Relaxed structures from a DFT study of In on Al's site in GaAl7N8 (Cm)

They can include metastable forms and reference structures, such as a clean host or a free molecule. Learned potentials proposed many of the starting structures, and made any amorphous part.

A periodic cell (Al27Ga4InN32), relaxed in r2SCAN:
64
Lattice="-5.0094 -6.2314 -5.3961 5.0094 -6.2314 5.3961 -5.0098 -6.2314 5.3975" pbc="T T T"
Al -5.057 -7.807 -2.705
Al -2.482 -9.381 -1.808
N -4.379 -9.336 -1.84
N -4.617 -6.23 -1.796
In -2.509 -6.23 -1.803
N -6.914 -12.461 0.014
Al -5.005 -12.461 0.002
N -6.96 -9.323 -0.017
Ga -5.013 -9.341 -0.005
N -1.901 -9.339 0.001
N -1.901 -3.121 0.001
N -1.889 -6.23 0.181
Al -7.508 -10.878 0.877
N -4.384 -10.932 0.901
Al -2.504 -10.901 0.889
N 0.613 -10.874 0.927
N -4.397 -7.754 0.927
N 0.624 -7.835 0.935
Al -2.499 -4.655 0.95
N 0.624 -4.625 0.936
N 0.612 -1.587 0.927
Al -2.499 -7.805 0.951
N -6.839 -14.167 2.611
N -6.839 -10.757 2.612
Al -4.969 -14.045 2.683
N -1.937 -14.034 2.686
Al -4.97 -10.878 2.683
N -1.937 -10.889 2.686
Al -0.047 -10.885 2.691
Al -5.006 -7.781 2.711
N -1.891 -7.805 2.733
Al 0.004 -7.794 2.709
N -1.892 -4.655 2.733
Al 0.003 -4.667 2.709
N -4.407 -15.591 3.606
Al -2.518 -15.574 3.599
N -4.405 -12.462 3.559
Al -2.483 -12.461 3.595
N 0.63 -9.356 3.557
N -4.407 -9.332 3.606
Al -2.518 -9.349 3.599
Al 2.528 -9.311 3.588
N -4.373 -6.23 3.563
Al -2.48 -6.23 3.602
N 0.59 -6.23 3.596
Al 2.496 -6.23 3.595
Al -5.003 -15.576 5.4
Ga -4.972 -12.462 5.429
N -1.94 -12.462 5.416
Al -0.044 -12.462 5.424
N -1.95 -9.368 5.379
Ga -0.003 -9.351 5.391
Al -5.002 -9.348 5.4
Ga -5.007 -6.23 5.396
N 3.061 -6.23 5.392
Al -2.504 -14.021 6.315
Al -2.503 -10.903 6.315
N 0.613 -10.938 6.323
Al -2.499 -7.814 6.273
N 0.626 -7.759 6.297
Al 2.505 -7.79 6.285
N -1.893 -13.991 8.104
N -1.893 -10.931 8.104
Al 0.004 -10.911 8.107

A periodic cell (Al27Ga4InN32, charge +2), relaxed in r2SCAN:
64
Lattice="-5.0094 -6.2314 -5.3961 5.0094 -6.2314 5.3961 -5.0098 -6.2314 5.3975" pbc="T T T"
Al -5.076 -7.818 -2.726
N -4.384 -9.322 -1.832
N -4.772 -6.235 -1.764
Al -2.583 -9.561 -1.643
In -2.754 -6.236 -1.48
N -6.978 -9.365 0.038
Ga -5.035 -9.346 0.028
N -1.893 -9.339 0.027
N -1.893 -3.129 0.027
N -1.843 -6.234 0.324
Al -7.523 -11.007 0.768
N -4.356 -10.946 0.866
Al -2.491 -10.926 0.919
N 0.619 -10.886 0.919
N -4.399 -7.762 0.929
N 0.619 -1.583 0.919
N 0.61 -7.852 0.951
Al -2.505 -7.837 1.001
Al -2.505 -4.631 1
N 0.61 -4.617 0.951
N -6.667 -13.34 2.37
N -6.668 -11.593 2.371
N -1.938 -14.047 2.706
Al -4.862 -13.925 2.669
Al -4.863 -11.008 2.67
N -1.937 -10.885 2.706
Al -0.066 -10.883 2.67
Al -5.005 -7.812 2.71
N -1.908 -7.845 2.748
Al -0.022 -7.796 2.703
Al -0.022 -4.674 2.704
N -1.908 -4.625 2.748
N -4.407 -6.234 3.533
Al -2.512 -6.235 3.508
Al -2.544 -15.567 3.624
N -4.467 -15.538 3.584
N -4.268 -12.466 3.634
N -4.467 -9.395 3.584
Al -2.544 -9.366 3.623
N 0.626 -9.379 3.564
N 0.61 -6.235 3.561
Al 2.498 -6.235 3.589
Al -2.398 -12.466 3.651
Al 2.426 -9.138 3.754
N -1.894 -6.235 5.215
Al -0.001 -6.235 5.349
Al -4.995 -15.57 5.401
Ga -4.934 -12.466 5.443
Al -4.995 -9.362 5.401
Ga -0.026 -9.354 5.424
N -1.969 -9.335 5.433
N 3.066 -6.234 5.384
N -1.964 -12.466 5.497
Al -0.114 -12.466 5.5
Al -2.514 -7.694 6.164
Al -2.536 -14.047 6.334
Al -2.536 -10.884 6.334
N 0.61 -10.938 6.325
N 0.654 -7.754 6.262
Al 2.519 -7.774 6.315
N -1.894 -14.042 8.114
N -1.894 -10.89 8.114
Al 0.005 -10.889 8.106
Ga -0.006 -12.466 10.771

A periodic cell (Al27Ga4InN32, charge -2), relaxed in r2SCAN:
64
Lattice="-5.0094 -6.2314 -5.3961 5.0094 -6.2314 5.3961 -5.0098 -6.2314 5.3975" pbc="T T T"
Al -5.088 -7.788 -2.702
N -4.379 -9.331 -1.857
In -2.603 -6.219 -1.911
Al -7.531 -9.376 -1.813
Al -2.466 -9.335 -1.828
Al -2.465 -3.128 -1.83
Ga -10.003 -12.464 0.004
N -6.963 -9.325 -0.035
Ga -5.016 -9.337 -0.015
N -1.897 -9.323 -0.026
N -1.897 -3.142 -0.027
N -1.827 -6.234 0.159
N -4.359 -10.939 0.845
Al -2.496 -10.883 0.85
Al -7.492 -10.893 0.909
N 0.61 -10.869 0.918
N 0.61 -7.855 0.931
N -4.4 -7.751 0.928
Al -2.486 -7.779 0.91
Al -2.487 -4.688 0.908
N 0.61 -4.609 0.932
N 0.61 -1.596 0.922
N -6.675 -10.653 2.54
N -6.694 -14.253 2.554
N -1.998 -14.141 2.608
N -1.989 -10.793 2.613
Al -4.879 -14.04 2.671
Al -4.868 -10.883 2.668
Al -0.059 -10.923 2.699
Al -5.017 -7.794 2.709
N -1.893 -7.786 2.716
Al -0.004 -7.8 2.693
N -1.894 -4.679 2.715
Al -0.005 -4.666 2.693
N -4.282 -12.463 3.541
N 0.63 -9.365 3.539
N -4.39 -15.616 3.615
Al -2.262 -12.467 3.597
N -0.308 -12.474 3.647
N -4.382 -9.309 3.618
Al -2.514 -9.323 3.584
N -4.379 -6.232 3.555
Al -2.486 -6.233 3.59
N 0.593 -6.233 3.574
Al 2.496 -6.231 3.59
Al -5.006 -15.58 5.389
Ga -4.933 -12.464 5.377
N -1.953 -9.368 5.366
Ga -0.006 -9.361 5.38
Al -5.005 -9.348 5.388
N -1.899 -6.231 5.387
Al 0.006 -6.232 5.375
N 3.076 -6.233 5.381
Al -0.133 -12.466 5.455
N -2.038 -12.462 5.553
N 0.642 -7.758 6.244
Al 2.506 -7.815 6.242
Al -2.529 -14.044 6.341
Al -2.529 -10.882 6.341
N 0.608 -10.948 6.323
Al -2.484 -7.8 6.306
N -1.901 -13.998 8.124
N -1.902 -10.926 8.125
Al -0.008 -10.903 8.104

A periodic cell (Al27Ga4InN32, charge -4), relaxed in r2SCAN:
64
Lattice="-5.0094 -6.2314 -5.3961 5.0094 -6.2314 5.3961 -5.0098 -6.2314 5.3975" pbc="T T T"
Al -5.017 -7.83 -2.607
N -4.489 -9.459 -1.819
Al -7.508 -9.384 -1.803
Al -2.563 -9.138 -1.771
In -2.777 -6.423 -1.82
Al -2.466 -3.171 -1.831
Ga -9.987 -12.474 0.017
Ga -5.064 -9.389 0.037
N -1.854 -9.359 -0.007
N -7.002 -9.345 -0.023
N -1.877 -3.137 -0.018
N -1.784 -6.172 0.201
N -4.301 -10.978 0.841
Al -2.547 -7.766 0.753
Al -2.445 -10.891 0.857
N 0.607 -10.871 0.896
N 0.615 -7.853 0.923
Al -2.496 -4.67 0.909
N 0.626 -4.615 0.949
Al -7.5 -10.946 1.004
N -4.461 -7.791 0.982
N 0.628 -1.605 0.956
N -6.589 -14.326 2.434
N -6.52 -10.452 2.448
N -1.964 -14.141 2.622
Al -4.835 -14.042 2.649
N -1.944 -10.812 2.621
Al 0.049 -10.962 2.722
Al -4.813 -10.869 2.669
Al -5.058 -7.844 2.747
N -1.913 -7.784 2.656
Al -0.027 -7.811 2.671
N -1.926 -4.695 2.708
Al -0.042 -4.723 2.689
N -4.247 -12.466 3.541
N 0.618 -9.344 3.545
N -4.361 -15.612 3.611
Al -2.234 -12.465 3.613
Al -2.474 -9.323 3.555
Al -2.508 -6.252 3.564
N 0.579 -6.264 3.568
N -4.401 -6.242 3.557
Al 2.483 -6.199 3.603
N -0.31 -12.478 3.693
N -4.327 -9.307 3.668
N -1.94 -9.38 5.341
Al -4.991 -15.584 5.379
Ga -4.919 -12.455 5.367
Al -4.982 -9.357 5.412
Ga -0.005 -9.357 5.388
N -1.887 -6.236 5.361
Al 0.02 -6.243 5.372
N 3.1 -6.242 5.386
Al -0.142 -12.502 5.495
N -2.043 -12.462 5.59
N 0.7 -7.761 6.222
Al 2.551 -7.812 6.25
N 0.597 -10.956 6.337
Al -2.46 -7.798 6.288
Al -2.525 -14.063 6.369
Al -2.516 -10.863 6.379
Al -0.045 -10.882 8.128
N -1.935 -13.971 8.165
N -1.934 -10.873 8.168

A periodic cell (Al27Ga4InN32, charge -4, atomic moments summing to 0.9 μB), relaxed in r2SCAN:
64
Lattice="-5.0094 -6.2314 -5.3961 5.0094 -6.2314 5.3961 -5.0098 -6.2314 5.3975" pbc="T T T"
Al -5.042 -7.784 -2.687
N -4.434 -9.38 -1.858
Al -7.514 -9.387 -1.818
Al -2.51 -9.241 -1.805
In -2.776 -6.224 -1.846
Al -2.51 -3.228 -1.806
Ga -10.004 -12.464 0.01
N -6.979 -9.355 -0.032
Ga -5.041 -9.358 -0.004
N -1.881 -9.338 -0.017
N -1.879 -3.124 -0.017
N -1.701 -6.234 0.262
N -4.331 -10.955 0.83
Al -2.521 -7.761 0.826
Al -2.519 -4.704 0.822
Al -2.476 -10.882 0.851
N 0.59 -10.857 0.898
N 0.65 -7.867 0.932
N 0.651 -4.597 0.934
N 0.592 -1.607 0.903
Al -7.509 -10.957 0.958
N -4.442 -7.777 0.964
N -6.612 -14.327 2.497
N -6.596 -10.575 2.481
N -1.987 -14.144 2.612
N -1.983 -10.784 2.614
Al -4.85 -14.043 2.661
Al -4.843 -10.88 2.66
Al -0.023 -10.918 2.71
Al -5.051 -7.822 2.735
N -1.922 -7.785 2.677
Al -0.035 -7.783 2.663
N -1.924 -4.68 2.676
Al -0.037 -4.682 2.664
N -4.249 -12.463 3.536
N 0.575 -9.316 3.539
Al -2.503 -6.233 3.549
N -4.365 -15.612 3.627
Al -2.254 -12.464 3.6
N -0.354 -12.468 3.629
N -4.358 -9.314 3.632
Al -2.499 -9.31 3.582
N -4.401 -6.233 3.554
N 0.577 -6.232 3.554
Al 2.48 -6.232 3.593
N -1.887 -6.232 5.336
Al -5.001 -15.566 5.384
Ga -4.873 -12.464 5.383
Al -0.067 -12.467 5.427
Al -4.998 -9.361 5.385
N -1.965 -9.339 5.37
Ga -0.026 -9.344 5.39
Al 0.01 -6.232 5.357
N 3.078 -6.232 5.382
N -2.01 -12.464 5.575
Al 2.529 -7.814 6.245
N 0.673 -7.744 6.228
Al -2.496 -14.065 6.361
Al -2.495 -10.864 6.36
N 0.569 -10.924 6.359
Al -2.499 -7.739 6.353
Al -0.04 -10.879 8.13
N -1.93 -14.017 8.165
N -1.929 -10.907 8.164

A periodic cell (Al27Ga4InN32, charge -3, atomic moments summing to 0.4 μB), relaxed in r2SCAN:
64
Lattice="-5.0094 -6.2314 -5.3961 5.0094 -6.2314 5.3961 -5.0098 -6.2314 5.3975" pbc="T T T"
Al -5.075 -7.778 -2.699
In -2.692 -6.287 -1.913
Al -7.518 -9.381 -1.777
N -4.397 -9.341 -1.842
Al -2.479 -9.314 -1.807
Al -2.47 -3.126 -1.807
Ga -10.004 -12.46 0.015
N -1.94 -12.459 -0.001
N -6.973 -9.37 0.012
Ga -5.029 -9.345 0.007
N -1.898 -9.321 -0.013
N -1.901 -3.136 -0.01
N -1.729 -6.207 0.234
N -4.362 -10.946 0.865
Al -2.501 -10.872 0.862
N 0.579 -10.849 0.903
N 0.645 -7.864 0.946
Al -2.5 -7.746 0.869
Al -2.483 -4.691 0.911
N 0.579 -1.607 0.91
Al -7.522 -10.972 0.99
N -4.416 -7.769 0.963
N 0.651 -4.59 0.952
N -6.656 -14.299 2.555
N -1.998 -14.147 2.632
N -2.007 -10.769 2.623
N -6.675 -10.651 2.598
Al -4.863 -14.042 2.682
Al -4.874 -10.883 2.692
Al -0.08 -10.906 2.679
Al -5.023 -7.798 2.733
N -1.9 -7.784 2.701
Al -0.01 -7.798 2.69
N -1.896 -4.67 2.725
Al -0.008 -4.668 2.694
N 0.624 -9.363 3.548
N -4.373 -15.615 3.629
N -4.267 -12.463 3.555
Al -2.265 -12.456 3.608
N -0.351 -12.449 3.608
N -4.378 -9.308 3.637
Al -2.514 -9.303 3.602
N -4.379 -6.229 3.562
Al -2.482 -6.232 3.582
N 0.596 -6.234 3.576
Al 2.495 -6.224 3.602
Al -5.008 -15.561 5.39
Ga -4.881 -12.456 5.408
Al -0.044 -12.475 5.405
Al -5.008 -9.359 5.398
N -1.958 -9.33 5.388
Ga -0.016 -9.35 5.396
N -1.877 -6.23 5.358
Al 0.01 -6.231 5.378
N -1.99 -12.462 5.568
N 0.609 -10.936 6.338
N 0.656 -7.751 6.252
Al 2.516 -7.812 6.264
Al -2.496 -14.051 6.353
Al -2.492 -10.871 6.351
Al -2.509 -7.731 6.362
N -1.9 -10.919 8.149
Al -0.008 -10.894 8.117
N -1.905 -13.993 8.151

A periodic cell (Al27Ga4InN32, charge -1, atomic moments summing to 0.6 μB), relaxed in r2SCAN:
64
Lattice="-5.0094 -6.2314 -5.3961 5.0094 -6.2314 5.3961 -5.0098 -6.2314 5.3975" pbc="T T T"
Al -5.066 -7.805 -2.709
N -4.382 -9.342 -1.851
In -2.578 -6.234 -1.934
Al -7.522 -9.361 -1.806
Al -2.476 -9.384 -1.821
N -4.852 -6.232 -1.759
Al -2.476 -3.08 -1.82
N -6.969 -9.338 -0.025
Ga -5.022 -9.344 -0.01
N -1.903 -9.339 -0.014
N -1.902 -3.126 -0.014
N -1.901 -6.232 0.116
Al -7.509 -10.907 0.907
N -4.368 -10.938 0.872
Al -2.497 -10.897 0.872
N 0.6 -10.864 0.916
N -4.406 -7.757 0.926
Al -2.503 -7.792 0.913
N 0.609 -7.835 0.921
Al -2.503 -4.672 0.913
N 0.609 -4.629 0.921
N 0.6 -1.601 0.916
N -6.747 -14.266 2.578
N -6.748 -10.663 2.579
Al -4.922 -14.055 2.672
N -1.953 -14.067 2.662
Al -4.922 -10.873 2.672
N -1.953 -10.86 2.661
Al -0.057 -10.89 2.686
Al -5.014 -7.788 2.707
N -1.894 -7.799 2.705
Al -0.002 -7.793 2.692
N -1.894 -4.665 2.705
Al -0.002 -4.671 2.692
N -4.352 -12.464 3.539
N 0.627 -9.353 3.544
N -4.388 -15.609 3.608
Al -2.403 -12.463 3.594
N -4.389 -9.319 3.608
Al -2.513 -9.334 3.59
N -4.375 -6.232 3.557
Al -2.481 -6.232 3.584
N 0.591 -6.232 3.58
Al 2.493 -6.232 3.592
Al -5.006 -15.575 5.386
Ga -4.984 -12.464 5.384
Al -5.006 -9.353 5.386
N -1.96 -9.358 5.371
Ga -0.012 -9.351 5.386
Ga -4.998 -6.232 5.398
N -1.893 -6.232 5.378
Al 0.008 -6.233 5.382
N 3.069 -6.232 5.386
N -1.985 -12.464 5.457
Al -0.09 -12.463 5.451
Al -2.521 -14.036 6.315
Al -2.521 -10.892 6.315
N 0.604 -10.938 6.322
Al -2.5 -7.789 6.303
N 0.642 -7.758 6.269
Al 2.513 -7.799 6.268
N -1.9 -13.981 8.102
N -1.9 -10.947 8.102
Al -0.005 -10.908 8.103

A periodic cell (Al27Ga4InN32), relaxed in r2SCAN:
64
Lattice="-5.0094 -6.2314 -5.3961 5.0094 -6.2314 5.3961 -5.0098 -6.2314 5.3975" pbc="T T T"
Al -5.009 -7.782 -2.712
N -4.378 -9.343 -1.874
Al -2.494 -9.346 -1.829
N -4.423 -6.225 -1.806
Al -2.515 -6.243 -1.769
Al -2.489 -3.102 -1.765
N -6.906 -9.196 -0.102
Ga -4.98 -9.319 -0.034
N -1.944 -9.334 -0.026
Al -0.046 -9.329 -0.022
N -1.957 -6.243 0.021
Ga -0.009 -6.234 -0.007
N -1.901 -3.1 0.024
In -7.511 -10.91 0.897
N -4.424 -10.934 0.91
Al -2.505 -10.899 0.893
N 0.409 -10.874 0.911
Al -2.514 -7.797 0.9
N 0.613 -7.829 0.907
N -4.394 -7.746 0.92
Al -2.499 -4.669 0.901
N 0.607 -4.643 0.91
N 0.614 -1.579 0.907
N -6.914 -14.007 2.688
Al -5.012 -14.014 2.691
N -1.893 -14.002 2.672
Al -4.972 -10.907 2.727
N -1.944 -10.9 2.706
Al -0.054 -10.902 2.714
Al -5.012 -7.789 2.692
N -1.895 -7.815 2.672
Al 0 -7.8 2.685
N -1.904 -4.668 2.699
Al -0.004 -4.671 2.688
N -6.845 -10.908 2.878
N -4.424 -15.576 3.587
Al -2.515 -15.55 3.55
N -4.376 -12.479 3.562
Al -2.492 -12.468 3.598
N 0.621 -9.353 3.552
N -4.41 -9.33 3.598
Al -2.518 -9.341 3.593
Al -2.487 -6.259 3.554
N -4.388 -6.232 3.55
N 0.599 -6.233 3.561
Al 2.49 -6.229 3.564
N -1.84 -6.382 5.298
Al 0.002 -12.456 5.397
N -1.9 -12.438 5.396
N -1.957 -9.371 5.39
Ga -0.009 -9.35 5.394
Al -5.008 -9.344 5.395
Al 0.037 -6.259 5.368
Ga 4.954 -6.252 5.368
N 3.007 -6.238 5.368
Al -2.504 -13.982 6.283
Al -2.509 -10.908 6.293
N 0.619 -10.934 6.312
Al -2.501 -7.82 6.281
N 0.618 -7.77 6.317
Al 2.499 -7.786 6.297
N -1.904 -14.023 8.085
N -1.894 -10.908 8.083
Al 0.005 -10.906 8.088

A periodic cell (Al27Ga4InN32, charge +2), relaxed in r2SCAN:
64
Lattice="-5.0094 -6.2314 -5.3961 5.0094 -6.2314 5.3961 -5.0098 -6.2314 5.3975" pbc="T T T"
Al -4.974 -7.795 -2.7
N -4.393 -9.358 -1.846
Al -2.495 -9.352 -1.82
N -4.371 -6.217 -1.826
Al -2.426 -6.269 -1.742
Al -2.4 -3.077 -1.74
Al -0.052 -9.277 -0.055
N -6.941 -9.215 -0.087
Ga -5.014 -9.336 -0.025
N -1.963 -9.349 -0.027
Al -4.982 -6.213 -0.012
Ga -0.014 -6.227 0.033
Al -0.001 -3.111 0.037
N -1.961 -6.264 0.066
N -1.898 -3.075 0.061
In -7.476 -10.918 0.884
N -4.393 -10.935 0.888
Al -2.464 -10.901 0.895
N 0.33 -10.866 0.883
N -4.413 -7.754 0.902
Al -2.509 -7.827 0.907
N 0.619 -7.807 0.92
Al -2.478 -4.663 0.908
N 0.615 -4.644 0.922
N 0.633 -1.598 0.926
N -6.897 -14.029 2.697
Al -4.996 -14.036 2.687
N -1.88 -13.975 2.688
Al -4.978 -10.898 2.734
N -1.989 -10.906 2.715
Al -0.009 -10.911 2.725
Al -5.002 -7.766 2.686
N -1.888 -7.843 2.682
Al 0.028 -7.783 2.69
N -1.92 -4.667 2.706
Al -0.019 -4.676 2.698
N -6.64 -10.913 2.949
N 0.66 -9.371 3.535
N -4.37 -6.219 3.531
N -4.404 -15.589 3.569
Al -2.495 -15.543 3.551
N -4.399 -12.489 3.596
Al -2.466 -12.475 3.621
N -4.433 -9.311 3.629
Al -2.49 -9.338 3.606
Al -2.463 -6.263 3.56
N 0.594 -6.228 3.576
Al 2.496 -6.219 3.574
N -1.859 -6.365 5.308
Ga -5.041 -6.313 5.34
N -1.886 -12.439 5.404
N -1.951 -9.373 5.395
Ga 0.016 -9.361 5.378
Al 0.015 -6.253 5.369
N 3.005 -6.231 5.369
Al -2.488 -13.988 6.286
Al -2.496 -10.914 6.308
N 0.625 -10.929 6.304
Al -2.474 -7.804 6.288
N 0.606 -7.776 6.301
Al 2.514 -7.763 6.311
N -1.898 -14 8.092
N -1.9 -10.906 8.093
Al -0.002 -10.905 8.075

A periodic cell (Al27Ga4InN32, charge +2), relaxed in r2SCAN:
64
Lattice="-5.0094 -6.2314 -5.3961 5.0094 -6.2314 5.3961 -5.0098 -6.2314 5.3975" pbc="T T T"
Al -4.99 -7.778 -2.706
N -4.38 -9.342 -1.86
Al -2.476 -9.348 -1.819
N -4.413 -6.226 -1.799
Al -2.498 -6.249 -1.757
Al -2.474 -3.098 -1.75
N -6.91 -9.185 -0.097
Ga -4.962 -9.334 -0.023
N -1.936 -9.34 -0.016
Al -0.034 -9.317 -0.028
Al -4.992 -6.224 0.003
N -1.955 -6.245 0.036
N -1.888 -3.102 0.035
In -7.502 -10.916 0.909
N -4.416 -10.937 0.914
Al -2.496 -10.896 0.9
N 0.388 -10.872 0.915
N -4.394 -7.753 0.92
Al -2.493 -7.805 0.908
N 0.62 -7.824 0.909
Al -2.48 -4.666 0.91
N 0.617 -4.644 0.913
N 0.621 -1.58 0.91
N -6.909 -14.009 2.698
Al -4.995 -14.017 2.695
N -1.888 -13.997 2.68
Al -4.957 -10.907 2.726
N -1.94 -10.902 2.707
Al -0.041 -10.906 2.734
Al -4.995 -7.793 2.697
N -1.888 -7.817 2.68
Al 0.021 -7.801 2.689
N -1.896 -4.67 2.71
Al 0.016 -4.674 2.691
N -6.839 -10.908 2.893
Al -2.498 -15.548 3.544
N -4.413 -15.574 3.591
N -4.377 -12.476 3.568
Al -2.476 -12.466 3.606
N 0.624 -9.353 3.561
N -4.405 -9.335 3.603
Al -2.499 -9.344 3.598
Al -2.47 -6.261 3.555
N -4.384 -6.233 3.557
N 0.607 -6.235 3.57
Al 2.513 -6.228 3.567
N -1.831 -6.388 5.302
Ga -5.003 -12.463 5.399
N -1.888 -12.435 5.399
N -1.952 -9.371 5.397
Ga 0.01 -9.355 5.399
Al -4.992 -9.348 5.4
Al 0.056 -6.256 5.371
Ga 4.975 -6.263 5.367
N 3.014 -6.234 5.38
Al -2.486 -13.966 6.296
Al -2.489 -10.913 6.302
N 0.626 -10.933 6.318
Al -2.482 -7.824 6.293
N 0.622 -7.768 6.316
Al 2.521 -7.793 6.304
N -1.898 -14.025 8.095
N -1.89 -10.906 8.092
Al 0.02 -10.904 8.094

A periodic cell (Al27Ga4InN32, charge -2), relaxed in r2SCAN:
64
Lattice="-5.0094 -6.2314 -5.3961 5.0094 -6.2314 5.3961 -5.0098 -6.2314 5.3975" pbc="T T T"
Al -5.01 -7.773 -2.713
N -4.395 -9.345 -1.898
Al -2.522 -9.314 -1.872
N -4.432 -6.218 -1.793
Al -2.504 -6.198 -1.817
Al -2.462 -3.117 -1.774
N -6.857 -9.227 -0.09
N -2.039 -9.206 -0.113
Ga -0.005 -12.433 0.008
Ga -4.944 -9.363 -0.014
Al -0.138 -9.292 -0.041
N -1.974 -6.217 0.011
Ga -0.027 -6.235 -0.014
N -1.898 -3.112 0.035
In -7.612 -11.029 0.916
N -4.297 -10.938 0.91
Al -2.269 -10.88 0.893
N -0.315 -10.812 0.919
Al -2.55 -7.762 0.881
N 0.614 -7.835 0.895
N -4.417 -7.737 0.931
Al -2.51 -4.662 0.899
N 0.607 -4.645 0.895
N 0.611 -1.592 0.906
N -1.892 -7.828 2.636
N -6.904 -13.987 2.667
Al -5.009 -14.018 2.687
N -1.889 -14.006 2.689
Al -4.889 -10.902 2.711
Al -0.103 -10.896 2.724
Al -5.01 -7.784 2.7
Al 0.003 -7.804 2.679
N -1.9 -4.671 2.687
Al -0.001 -4.674 2.674
N -2.014 -10.904 2.849
N -6.717 -10.883 2.949
N -4.368 -6.23 3.549
N 0.641 -6.228 3.506
Al 2.512 -6.241 3.548
N -4.419 -15.576 3.598
Al -2.5 -15.568 3.587
N -4.373 -12.506 3.574
Al -2.504 -12.487 3.636
N 0.63 -9.355 3.562
N -4.395 -9.298 3.612
Al -2.52 -9.32 3.627
Al -2.451 -6.265 3.564
N -1.645 -6.501 5.193
N 2.979 -6.316 5.322
N -1.908 -12.462 5.43
Al -0.011 -12.461 5.404
N -1.961 -9.362 5.424
Al -5.013 -9.341 5.389
Ga -0.017 -9.333 5.402
Al 0.16 -6.259 5.356
Al -2.493 -14.037 6.286
Al -2.509 -10.911 6.294
N 0.61 -10.933 6.318
N 0.657 -7.795 6.341
Al 2.521 -7.799 6.303
Al -2.486 -7.749 6.264
N -1.893 -14.034 8.078
N -1.885 -10.898 8.081
Al 0.012 -10.904 8.102

A periodic cell (Al27Ga4InN32, charge -4), relaxed in r2SCAN:
64
Lattice="-5.0094 -6.2314 -5.3961 5.0094 -6.2314 5.3961 -5.0098 -6.2314 5.3975" pbc="T T T"
Al -4.949 -7.783 -2.684
N -4.362 -9.355 -1.831
Al -7.481 -9.308 -1.826
Al -2.495 -9.322 -1.807
N -4.407 -6.232 -1.755
Al -2.466 -3.126 -1.759
Al -2.483 -6.211 -1.737
N -6.848 -9.178 -0.125
Al -4.686 -12.441 0.016
N -2.736 -12.439 -0.011
Al -0.114 -9.434 -0.01
Ga -4.962 -9.31 0.045
N -2.018 -9.212 -0.037
Ga -0.005 -6.234 0.013
Al -0.009 -2.971 0.003
N -1.953 -6.231 0.082
N -1.933 -3.106 0.065
N -0.425 -11.093 0.747
Al -2.358 -10.888 0.916
N 0.602 -7.893 0.872
Al -2.497 -4.66 0.93
N 0.619 -4.603 0.877
In -7.604 -10.946 0.992
N -4.401 -10.812 1.029
Al -2.55 -7.764 0.956
N -4.419 -7.71 0.999
N 0.816 -1.646 1.047
Al -0.006 -10.958 2.574
N -1.848 -13.977 2.669
N -1.847 -7.83 2.691
Al 0.026 -7.827 2.657
N -1.841 -4.614 2.688
Al 0.03 -4.642 2.659
N -6.856 -13.987 2.759
Al -4.985 -14.028 2.752
Al -4.895 -10.869 2.795
N -1.94 -10.883 2.838
Al -5.019 -7.716 2.841
N -6.687 -10.908 3.072
N -4.149 -6.153 3.44
N 0.569 -6.232 3.417
N 0.635 -9.38 3.536
N -4.389 -15.588 3.628
N -4.322 -12.5 3.601
Al -2.453 -12.456 3.632
N -4.341 -9.287 3.647
Al -2.482 -9.324 3.649
Al 2.482 -6.266 3.587
Al -2.32 -6.225 3.599
Ga -5.187 -6.548 5.191
N -1.617 -6.373 5.31
Al -0.002 -12.461 5.437
N -1.904 -12.447 5.446
N -1.91 -9.361 5.435
Ga 0.012 -9.369 5.384
Al -2.51 -14.042 6.281
Al -2.5 -10.888 6.315
N 0.626 -10.937 6.314
Al -2.359 -7.755 6.32
Al 2.475 -7.769 6.29
N 0.582 -7.875 6.409
N -1.932 -14.05 8.061
N -1.857 -10.908 8.117
Al 0.067 -10.905 8.109

A periodic cell (Al27Ga4InN32, charge -3, atomic moments summing to 0.4 μB), relaxed in r2SCAN:
64
Lattice="-5.0094 -6.2314 -5.3961 5.0094 -6.2314 5.3961 -5.0098 -6.2314 5.3975" pbc="T T T"
Al -5.015 -7.781 -2.712
N -4.394 -9.354 -1.902
Al -2.522 -9.305 -1.871
Al -2.524 -6.16 -1.883
Al -7.529 -9.384 -1.772
N -4.455 -6.243 -1.772
Al -2.461 -3.129 -1.79
Al -0.143 -9.28 -0.059
N -6.846 -9.204 -0.07
N -2.045 -9.191 -0.114
Ga -4.943 -9.365 -0.015
N -1.989 -6.211 -0.022
Ga -0.043 -6.223 -0.039
N -1.895 -3.099 0.028
In -7.701 -11.06 0.853
N -4.273 -10.938 0.907
Al -2.257 -10.873 0.894
N -0.334 -10.788 0.899
N 0.602 -7.821 0.89
N -4.41 -7.743 0.922
Al -2.547 -7.742 0.882
Al -2.506 -4.657 0.878
N 0.607 -4.641 0.884
N 0.605 -1.589 0.901
N -1.902 -7.786 2.646
N -6.898 -13.987 2.669
Al -5.004 -14.002 2.68
N -1.89 -14.034 2.708
Al -4.851 -10.895 2.717
Al -0.03 -10.904 2.689
Al -5.021 -7.804 2.676
Al -0.009 -7.788 2.681
N -1.887 -4.668 2.659
Al 0.001 -4.676 2.662
N -1.983 -10.901 2.854
N -6.64 -10.864 2.993
N -4.411 -6.25 3.479
N 0.656 -6.219 3.503
N -4.44 -15.563 3.576
N -4.34 -12.508 3.571
Al -2.474 -12.49 3.637
N -4.36 -9.283 3.608
Al -2.49 -9.306 3.623
N 0.63 -9.337 3.561
Al -2.49 -6.203 3.623
Al 2.527 -6.239 3.552
N -1.602 -6.555 5.194
N 2.998 -6.314 5.324
Ga -4.965 -18.629 5.369
N -1.912 -12.456 5.442
Al -0.015 -12.464 5.414
N -1.961 -9.362 5.432
Al -5.011 -9.337 5.371
Ga -0.016 -9.313 5.397
Al 0.179 -6.263 5.358
Al -2.503 -14.031 6.292
Al -2.512 -10.906 6.294
N 0.611 -10.923 6.305
N 0.682 -7.79 6.348
Al 2.541 -7.796 6.313
Al -2.488 -7.743 6.273
N -1.903 -14.036 8.078
N -1.89 -10.89 8.08
Al 0.007 -10.899 8.086
